Relaxed structures from a DFT study of acac adsorbed on Rh(211)

They can include metastable forms and reference structures, such as a clean host or a free molecule. Learned potentials proposed many of the starting structures, and made any amorphous part.

A slab (C5H7O2Rh72), relaxed in rev-vdW-DF2 with the first 36 atoms held:
86
Lattice="10.4379 0 0 -2.0876 10.227 0 0 0 25" pbc="T T F"
Rh 9.394 0.852 6
Rh 7.307 2.557 6
Rh 5.219 4.261 6
Rh 3.131 5.966 6
Rh 1.044 7.67 6
Rh -1.044 9.375 6
Rh 3.479 0 6.778
Rh 1.392 1.704 6.778
Rh -0.696 3.409 6.778
Rh 7.654 5.114 6.778
Rh 5.567 6.818 6.778
Rh 3.479 8.523 6.778
Rh 5.915 0.852 7.556
Rh 3.827 2.557 7.556
Rh 1.74 4.261 7.556
Rh -0.348 5.966 7.556
Rh 8.002 7.67 7.556
Rh 5.915 9.375 7.556
Rh 0 0 8.334
Rh 8.35 1.704 8.334
Rh 6.263 3.409 8.334
Rh 4.175 5.114 8.334
Rh 2.088 6.818 8.334
Rh 0 8.523 8.334
Rh 2.436 0.852 9.112
Rh 0.348 2.557 9.112
Rh 8.698 4.261 9.112
Rh 6.611 5.966 9.112
Rh 4.523 7.67 9.112
Rh 2.436 9.375 9.112
Rh 6.959 0 9.89
Rh 4.871 1.704 9.89
Rh 2.783 3.409 9.89
Rh 0.696 5.114 9.89
Rh -1.392 6.818 9.89
Rh 6.959 8.523 9.89
Rh 9.383 0.837 10.653
Rh 7.295 2.536 10.653
Rh 5.208 4.248 10.652
Rh 3.119 5.954 10.656
Rh 1.027 7.655 10.656
Rh -1.056 9.361 10.653
Rh 1.373 1.687 11.398
Rh 9.726 3.385 11.397
Rh 7.64 5.087 11.397
Rh 5.554 6.805 11.389
Rh 3.456 8.509 11.4
Rh 1.372 10.206 11.394
Rh 5.896 0.874 12.214
Rh 3.823 2.563 12.184
Rh 1.74 4.264 12.207
Rh -0.324 5.949 12.216
Rh 8.012 7.663 12.177
Rh 5.906 9.381 12.177
Rh 8.339 1.703 13.035
Rh 6.265 3.411 13.023
Rh 4.185 5.128 13.015
Rh 2.097 6.827 13.026
Rh 0.006 8.517 13.037
Rh -2.086 10.223 13.041
Rh 2.422 0.812 13.679
Rh 0.299 2.523 13.679
Rh 8.691 4.262 13.695
Rh 6.602 5.961 13.689
Rh 4.52 7.663 13.691
Rh 2.44 9.387 13.703
Rh 2.749 3.339 14.436
Rh 8.992 6.794 14.419
Rh 6.925 8.482 14.412
Rh 4.861 10.173 14.421
Rh 4.841 1.691 14.495
Rh 0.673 5.089 14.476
H 5.099 5.152 16.095
O 4.761 2.546 16.318
C 3.802 3.47 16.373
C 2.437 2.992 16.534
O 1.13 5.034 16.518
H 3.442 5.589 16.647
H 2.345 1.923 16.749
C 1.221 3.758 16.691
C 4.253 4.857 16.735
H -0.025 1.983 16.857
H 9.527 3.547 16.91
C 0.008 3.025 17.206
H 4.612 4.839 17.78
H 0.061 3.01 18.308

A slab (C5H7O2Rh72), relaxed in rev-vdW-DF2 with the first 36 atoms held:
86
Lattice="10.4379 0 0 -2.0876 10.227 0 0 0 25" pbc="T T F"
Rh 9.394 0.852 6
Rh 7.307 2.557 6
Rh 5.219 4.261 6
Rh 3.131 5.966 6
Rh 1.044 7.67 6
Rh -1.044 9.375 6
Rh 3.479 0 6.778
Rh 1.392 1.704 6.778
Rh -0.696 3.409 6.778
Rh 7.654 5.114 6.778
Rh 5.567 6.818 6.778
Rh 3.479 8.523 6.778
Rh 5.915 0.852 7.556
Rh 3.827 2.557 7.556
Rh 1.74 4.261 7.556
Rh -0.348 5.966 7.556
Rh 8.002 7.67 7.556
Rh 5.915 9.375 7.556
Rh 0 0 8.334
Rh 8.35 1.704 8.334
Rh 6.263 3.409 8.334
Rh 4.175 5.114 8.334
Rh 2.088 6.818 8.334
Rh 0 8.523 8.334
Rh 2.436 0.852 9.112
Rh 0.348 2.557 9.112
Rh 8.698 4.261 9.112
Rh 6.611 5.966 9.112
Rh 4.523 7.67 9.112
Rh 2.436 9.375 9.112
Rh 6.959 0 9.89
Rh 4.871 1.704 9.89
Rh 2.783 3.409 9.89
Rh 0.696 5.114 9.89
Rh -1.392 6.818 9.89
Rh 6.959 8.523 9.89
Rh 1.036 7.657 10.648
Rh 9.377 0.839 10.655
Rh 7.293 2.543 10.654
Rh 5.206 4.246 10.653
Rh 3.119 5.945 10.659
Rh -1.057 9.363 10.651
Rh 1.371 1.693 11.397
Rh 9.721 3.39 11.397
Rh 7.636 5.096 11.396
Rh 5.548 6.796 11.398
Rh 3.465 8.493 11.405
Rh 1.381 10.213 11.39
Rh 5.926 0.845 12.181
Rh 3.819 2.566 12.178
Rh 1.717 4.283 12.216
Rh -0.352 5.971 12.178
Rh 7.997 7.666 12.201
Rh 5.936 9.354 12.222
Rh 0.008 0.012 13.018
Rh 8.354 1.694 13.041
Rh 6.265 3.411 13.041
Rh 4.169 5.113 13.041
Rh 2.072 6.808 13.039
Rh 0.017 8.541 13
Rh 2.435 0.844 13.689
Rh 0.349 2.559 13.697
Rh 8.679 4.234 13.677
Rh 6.584 5.946 13.685
Rh 4.505 7.659 13.699
Rh 2.426 9.373 13.695
Rh 4.837 1.667 14.411
Rh 2.771 3.354 14.422
Rh -1.391 6.809 14.424
Rh 4.813 10.193 14.421
Rh 0.656 5.083 14.513
Rh 6.962 8.5 14.48
H -0.773 10.194 16.217
O 0.088 5.397 16.426
C -1.002 7.507 16.391
H 0.01 7.927 16.42
C -1.067 6.061 16.492
O 7.098 8.179 16.544
C 8.359 8.484 16.504
H 10.039 0.373 16.57
H 8.116 4.323 16.586
C -1.666 9.906 16.794
H 7.269 5.865 16.976
C 8.207 5.306 17.073
H -1.416 9.984 17.866
H 8.411 5.132 18.144

A slab (C5H7O2Rh72), relaxed in rev-vdW-DF2 with the first 36 atoms held:
86
Lattice="10.4379 0 0 -2.0876 10.227 0 0 0 25" pbc="T T F"
Rh 9.394 0.852 6
Rh 7.307 2.557 6
Rh 5.219 4.261 6
Rh 3.131 5.966 6
Rh 1.044 7.67 6
Rh -1.044 9.375 6
Rh 3.479 0 6.778
Rh 1.392 1.704 6.778
Rh -0.696 3.409 6.778
Rh 7.654 5.114 6.778
Rh 5.567 6.818 6.778
Rh 3.479 8.523 6.778
Rh 5.915 0.852 7.556
Rh 3.827 2.557 7.556
Rh 1.74 4.261 7.556
Rh -0.348 5.966 7.556
Rh 8.002 7.67 7.556
Rh 5.915 9.375 7.556
Rh 0 0 8.334
Rh 8.35 1.704 8.334
Rh 6.263 3.409 8.334
Rh 4.175 5.114 8.334
Rh 2.088 6.818 8.334
Rh 0 8.523 8.334
Rh 2.436 0.852 9.112
Rh 0.348 2.557 9.112
Rh 8.698 4.261 9.112
Rh 6.611 5.966 9.112
Rh 4.523 7.67 9.112
Rh 2.436 9.375 9.112
Rh 6.959 0 9.89
Rh 4.871 1.704 9.89
Rh 2.783 3.409 9.89
Rh 0.696 5.114 9.89
Rh -1.392 6.818 9.89
Rh 6.959 8.523 9.89
Rh 9.383 0.837 10.653
Rh 7.295 2.536 10.653
Rh 5.207 4.248 10.652
Rh 3.118 5.954 10.656
Rh 1.027 7.655 10.656
Rh -1.056 9.361 10.653
Rh 1.373 1.687 11.398
Rh 9.726 3.385 11.397
Rh 7.64 5.087 11.397
Rh 5.554 6.805 11.389
Rh 3.456 8.509 11.4
Rh 1.372 10.206 11.394
Rh 5.896 0.874 12.214
Rh 3.824 2.563 12.184
Rh 1.74 4.264 12.207
Rh -0.325 5.949 12.216
Rh 8.012 7.663 12.177
Rh 5.906 9.38 12.177
Rh 8.338 1.703 13.035
Rh 6.265 3.411 13.023
Rh 4.184 5.127 13.016
Rh 2.097 6.826 13.027
Rh 0.005 8.517 13.037
Rh -2.086 10.223 13.041
Rh 2.423 0.81 13.678
Rh 0.299 2.523 13.679
Rh 8.69 4.262 13.695
Rh 6.601 5.961 13.689
Rh 4.52 7.662 13.691
Rh 2.439 9.386 13.703
Rh 2.748 3.336 14.436
Rh 8.992 6.794 14.419
Rh 6.925 8.482 14.412
Rh 4.861 10.172 14.421
Rh 4.842 1.69 14.495
Rh 0.672 5.088 14.476
H 5.076 5.159 16.106
O 4.765 2.548 16.317
C 3.797 3.462 16.375
C 2.436 2.969 16.532
O 1.105 4.996 16.522
H 2.355 1.897 16.74
C 1.212 3.72 16.691
C 4.233 4.852 16.744
H 3.414 5.575 16.657
H -0.019 1.932 16.84
H 9.52 3.488 16.908
C 0.005 2.97 17.199
H 4.589 4.835 17.79
H 0.06 2.945 18.301

A slab (C5H7O2Rh72), relaxed in rev-vdW-DF2 with the first 36 atoms held:
86
Lattice="10.4379 0 0 -2.0876 10.227 0 0 0 25" pbc="T T F"
Rh 9.394 0.852 6
Rh 7.307 2.557 6
Rh 5.219 4.261 6
Rh 3.131 5.966 6
Rh 1.044 7.67 6
Rh -1.044 9.375 6
Rh 3.479 0 6.778
Rh 1.392 1.704 6.778
Rh -0.696 3.409 6.778
Rh 7.654 5.114 6.778
Rh 5.567 6.818 6.778
Rh 3.479 8.523 6.778
Rh 5.915 0.852 7.556
Rh 3.827 2.557 7.556
Rh 1.74 4.261 7.556
Rh -0.348 5.966 7.556
Rh 8.002 7.67 7.556
Rh 5.915 9.375 7.556
Rh 0 0 8.334
Rh 8.35 1.704 8.334
Rh 6.263 3.409 8.334
Rh 4.175 5.114 8.334
Rh 2.088 6.818 8.334
Rh 0 8.523 8.334
Rh 2.436 0.852 9.112
Rh 0.348 2.557 9.112
Rh 8.698 4.261 9.112
Rh 6.611 5.966 9.112
Rh 4.523 7.67 9.112
Rh 2.436 9.375 9.112
Rh 6.959 0 9.89
Rh 4.871 1.704 9.89
Rh 2.783 3.409 9.89
Rh 0.696 5.114 9.89
Rh -1.392 6.818 9.89
Rh 6.959 8.523 9.89
Rh 7.303 2.548 10.646
Rh 5.205 4.249 10.648
Rh 9.391 0.837 10.656
Rh 3.123 5.954 10.653
Rh 1.036 7.662 10.652
Rh -1.052 9.36 10.657
Rh 1.385 1.674 11.397
Rh 9.733 3.392 11.386
Rh 7.633 5.093 11.395
Rh 5.533 6.807 11.427
Rh 3.46 8.502 11.43
Rh 1.386 10.19 11.429
Rh 5.909 0.851 12.17
Rh 3.847 2.536 12.202
Rh 1.744 4.254 12.176
Rh -0.346 5.964 12.174
Rh 7.997 7.674 12.174
Rh 5.883 9.376 12.213
Rh 10.434 0 13.042
Rh 8.363 1.722 13.006
Rh 6.271 3.408 13.022
Rh 4.179 5.093 13.012
Rh 2.073 6.805 12.991
Rh -0.007 8.521 13.041
Rh 2.42 0.842 13.695
Rh 0.336 2.548 13.689
Rh 8.697 4.251 13.691
Rh 6.621 5.946 13.691
Rh 4.522 7.626 13.787
Rh 2.423 9.348 13.819
Rh 2.739 3.37 14.412
Rh 0.668 5.057 14.417
Rh 9.017 6.774 14.409
Rh 6.975 8.466 14.417
Rh 4.924 10.214 14.438
Rh 4.811 1.749 14.453
O 3.782 7.122 15.716
C 2.685 9.224 15.974
O 5.991 1.084 16.057
C 2.752 7.785 16.079
H 1.51 6.035 16.264
C 3.934 9.985 16.277
H 1.781 9.689 16.395
C 1.641 7.032 16.747
H 0.696 7.589 16.731
H 5.095 8.491 17.323
C 4.836 9.553 17.407
H 5.752 10.158 17.413
H 1.925 6.835 17.796
H 4.312 9.713 18.368

A slab (C5H7O2Rh72), relaxed in rev-vdW-DF2 with the first 36 atoms held:
86
Lattice="10.4379 0 0 -2.0876 10.227 0 0 0 25" pbc="T T F"
Rh 9.394 0.852 6
Rh 7.307 2.557 6
Rh 5.219 4.261 6
Rh 3.131 5.966 6
Rh 1.044 7.67 6
Rh -1.044 9.375 6
Rh 3.479 0 6.778
Rh 1.392 1.704 6.778
Rh -0.696 3.409 6.778
Rh 7.654 5.114 6.778
Rh 5.567 6.818 6.778
Rh 3.479 8.523 6.778
Rh 5.915 0.852 7.556
Rh 3.827 2.557 7.556
Rh 1.74 4.261 7.556
Rh -0.348 5.966 7.556
Rh 8.002 7.67 7.556
Rh 5.915 9.375 7.556
Rh 0 0 8.334
Rh 8.35 1.704 8.334
Rh 6.263 3.409 8.334
Rh 4.175 5.114 8.334
Rh 2.088 6.818 8.334
Rh 0 8.523 8.334
Rh 2.436 0.852 9.112
Rh 0.348 2.557 9.112
Rh 8.698 4.261 9.112
Rh 6.611 5.966 9.112
Rh 4.523 7.67 9.112
Rh 2.436 9.375 9.112
Rh 6.959 0 9.89
Rh 4.871 1.704 9.89
Rh 2.783 3.409 9.89
Rh 0.696 5.114 9.89
Rh -1.392 6.818 9.89
Rh 6.959 8.523 9.89
Rh 1.037 7.657 10.649
Rh -1.056 9.363 10.649
Rh 9.375 0.838 10.653
Rh 7.293 2.544 10.654
Rh 5.206 4.246 10.654
Rh 3.119 5.946 10.66
Rh 1.369 1.689 11.402
Rh 9.723 3.389 11.398
Rh 7.636 5.094 11.396
Rh 5.55 6.796 11.396
Rh 3.465 8.494 11.404
Rh 1.38 10.214 11.391
Rh 5.923 0.846 12.178
Rh 3.819 2.566 12.177
Rh 1.718 4.283 12.217
Rh -0.352 5.967 12.177
Rh 8.005 7.662 12.193
Rh 5.937 9.358 12.219
Rh 0.001 0.008 13.017
Rh 8.352 1.697 13.037
Rh 6.265 3.412 13.045
Rh 4.169 5.113 13.042
Rh 2.08 6.811 13.042
Rh 0.016 8.541 12.997
Rh 2.433 0.843 13.693
Rh 0.345 2.558 13.699
Rh 8.68 4.235 13.681
Rh 6.589 5.951 13.685
Rh 4.512 7.662 13.7
Rh 2.425 9.374 13.694
Rh 4.837 1.667 14.412
Rh 2.769 3.354 14.42
Rh -1.376 6.831 14.438
Rh 4.815 10.195 14.42
Rh 0.658 5.084 14.502
Rh 6.938 8.47 14.476
H 1.512 0.253 16.152
C -0.746 7.598 16.328
H 0.318 7.864 16.323
O 0.065 5.363 16.418
C -0.994 6.166 16.489
O 7.53 8.669 16.473
C -1.637 8.702 16.617
H 7.958 4.642 16.742
C -1.017 9.994 17.051
C 8.239 5.605 17.194
H 7.385 6.291 17.157
H 0.307 0.443 17.454
H -0.198 9.842 17.768
H 8.508 5.416 18.248
